Relaxed surfaces of TiSe2 (P-3m1)

Miller indices refer to the conventional cell with roughly a = 3.5 Å, c = 6.0 Å. A slab's termination, or an adsorbate's site, needn't be the most stable one. Unless it was free, the lattice is the bulk crystal's, which may come from another functional.

A (0001) slab (4 Se and 2 Ti atoms), relaxed in RPBE:
6
Lattice="3.516 0 0 -1.758 3.0449 0 0 0 23.8164" pbc="T T F"
Se 1.758 1.015 6.146
Ti 0 0 7.725
Se 0 2.03 9.303
Se 1.758 1.015 14.513
Ti 0 0 16.092
Se 0 2.03 17.67

A (0001) slab with H added as an adsorbate (1 H, 12 Se and 6 Ti atoms), relaxed in RPBE with the first 9 atoms held:
19
Lattice="0 6.0898 0 -5.274 3.0449 0 0 0 23.8164" pbc="T T F"
Se -1.758 1.015 4.896
Se -3.516 4.06 4.896
Se 0 4.06 4.896
Ti 0 0 6.475
Ti -1.758 3.045 6.475
Ti -3.516 6.09 6.475
Se -3.516 2.03 8.053
Se 0 2.03 8.053
Se -1.758 5.075 8.053
Se -1.669 1.022 13.184
Se -3.406 4.124 13.156
Se -5.224 7.178 13.184
Ti -1.648 3.02 14.737
Ti -5.076 3.159 14.692
Ti -3.483 6.198 14.737
Se -3.427 2.067 16.347
Se -5.197 5.133 16.347
Se -1.892 4.998 16.512
H -0.565 5.764 16.635

A (0001) slab with H added as an adsorbate (1 H, 12 Se and 6 Ti atoms), relaxed in RPBE with the first 9 atoms held:
19
Lattice="0 6.0898 0 -5.274 3.0449 0 0 0 23.8164" pbc="T T F"
Se -1.758 1.015 4.896
Se -3.516 4.06 4.896
Se 0 4.06 4.896
Ti 0 0 6.475
Ti -1.758 3.045 6.475
Ti -3.516 6.09 6.475
Se -3.516 2.03 8.053
Se 0 2.03 8.053
Se -1.758 5.075 8.053
Se -1.7 1.048 13.315
Se 0 3.993 13.315
Se -3.574 4.093 13.315
Ti -1.901 3.128 14.86
Ti 0 5.924 14.86
Ti -3.373 6.173 14.86
Se 0 2.03 16.307
Se -3.516 2.03 16.501
Se -1.758 5.075 16.501
H 0 2.03 17.79

A (0001) slab with H added as an adsorbate (1 H, 12 Se and 6 Ti atoms), relaxed in RPBE with the first 9 atoms held:
19
Lattice="0 6.0898 0 -5.274 3.0449 0 0 0 23.8164" pbc="T T F"
Se -1.758 1.015 4.896
Se -3.516 4.06 4.896
Se 0 4.06 4.896
Ti 0 0 6.475
Ti -1.758 3.045 6.475
Ti -3.516 6.09 6.475
Se -3.516 2.03 8.053
Se 0 2.03 8.053
Se -1.758 5.075 8.053
Se -3.522 4.067 13.233
Se -0.009 4.061 13.233
Se -1.752 1.012 13.263
Ti -5.232 3.021 14.793
Ti -1.768 3.054 14.8
Ti -3.529 6.094 14.8
Se -3.514 2.029 16.411
H -0.756 0.436 16.527
Se -0.025 2.094 16.481
Se -1.826 5.065 16.481
